Relaxed crystal structures

Cu2BeO2 (I4/mmm), relaxed in r2SCAN:
{"group": "I4/mmm", "cell": {"a": 7.624, "c": 4.446}, "sites": [["Cu", "8h", 0.1751, 0.1751, 0], ["O", "8i", 0.3433, 0, 0], ["Be", "4d", 0, 0.5, 0.25]]}

LiCuO (I41/acd), relaxed in r2SCAN:
{"group": "I4_1/acd", "origin": 2, "cell": {"a": 11.747, "c": 3.825}, "sites": [["Cu", "16e", 0.9016, 0, 0.25], ["O", "16f", 0.0976, 0.3476, 0.125], ["Li", "16f", 0.573, 0.823, 0.125]]}

Cu2BeO2 (I41/acd), relaxed in r2SCAN:
{"group": "I4_1/acd", "origin": 2, "cell": {"a": 10.516, "c": 4.392}, "sites": [["Cu", "16e", 0.9167, 0, 0.25], ["O", "16f", 0.0811, 0.3311, 0.125], ["Be", "8a", 0, 0.25, 0.375]]}
